Relaxed point defects in SrCoGe2O6 (C2/c)

Each is one defect in a periodic cell, named by the atoms that it adds and removes. Nearby atoms may have rearranged, and its site needn't be the most stable one. Unless it was free, the lattice is the bulk crystal's, which may come from another functional.

One O vacancy (Co8Ge16O47Sr8), relaxed in r2SCAN+U:
79
Lattice="-8.7796 0 -5.3191 -1.4842 9.2733 5.2973 0 18.5466 0" pbc="T T T"
O -7.876 13.137 -4.699
O -7.891 3.836 -4.593
O -7.564 6.868 -4.296
O -7.608 16.166 -4.308
Co -9.134 5.507 -4.013
Sr -9.137 11.066 -4.007
Ge -6.958 8.417 -3.818
Ge -7.001 17.694 -3.763
O -5.847 4.823 -2.782
O -5.868 14.116 -2.798
O -8.058 9.089 -2.557
O -8.08 18.439 -2.578
O -3.492 0.777 -1.972
O -8.614 5.371 -1.968
O -3.489 10.074 -1.964
O -8.631 14.679 -1.974
O -8.323 11.697 -1.674
O -3.247 16.341 -1.662
Ge -6.938 5.531 -1.557
O -3.203 7.055 -1.649
Ge -6.962 14.801 -1.555
Sr -9.856 7.494 -1.357
Sr -9.815 16.803 -1.354
Sr -4.732 2.815 -1.33
Co -4.769 8.438 -1.339
Sr -4.768 12.113 -1.34
Co -4.838 17.732 -1.335
Ge -2.559 5.549 -1.128
Ge -7.709 10.175 -1.145
Ge -2.619 14.839 -1.128
Ge -7.745 19.717 -1.15
O -6.349 7.046 -1.013
O -6.361 16.312 -1.013
O -6.039 10.066 -0.713
O -6.059 19.32 -0.701
O -6.594 22.966 -0.154
O -1.465 9.1 -0.13
O -6.6 13.711 -0.139
O -1.471 18.345 -0.13
O -3.656 4.836 0.103
O -8.817 9.478 0.072
O -3.691 14.108 0.1
O -8.802 18.757 0.089
O -4.232 8.495 0.687
O -4.243 17.766 0.693
O -3.94 11.512 0.996
O -3.925 20.783 1.006
Ge -2.557 8.381 1.093
Ge -7.692 13.016 1.092
Ge -2.576 17.652 1.108
Ge -7.701 22.297 1.089
Co -5.52 10.121 1.31
Co -0.39 14.793 1.328
Sr -5.522 15.726 1.312
Co -5.536 19.393 1.291
Sr -0.407 20.313 1.267
Sr -5.529 25.007 1.308
Ge -3.317 13.027 1.521
Ge -3.321 22.304 1.525
O -1.929 6.87 1.634
O -7.093 11.502 1.644
O -1.96 16.144 1.66
O -7.096 20.791 1.652
O -1.641 13.138 1.928
O -6.778 17.775 1.95
O -6.799 27.05 1.92
O -1.643 22.402 1.967
O -2.199 9.457 2.52
O -2.207 18.753 2.512
O -4.405 13.734 2.754
O -4.417 23.012 2.752
Ge -3.308 10.15 3.739
Ge -3.302 19.45 3.742
Co -1.117 13.063 3.964
Co -1.232 22.466 3.959
O -2.685 11.665 4.28
O -2.646 20.959 4.271
O -2.37 14.709 4.584
O -2.429 24.02 4.598
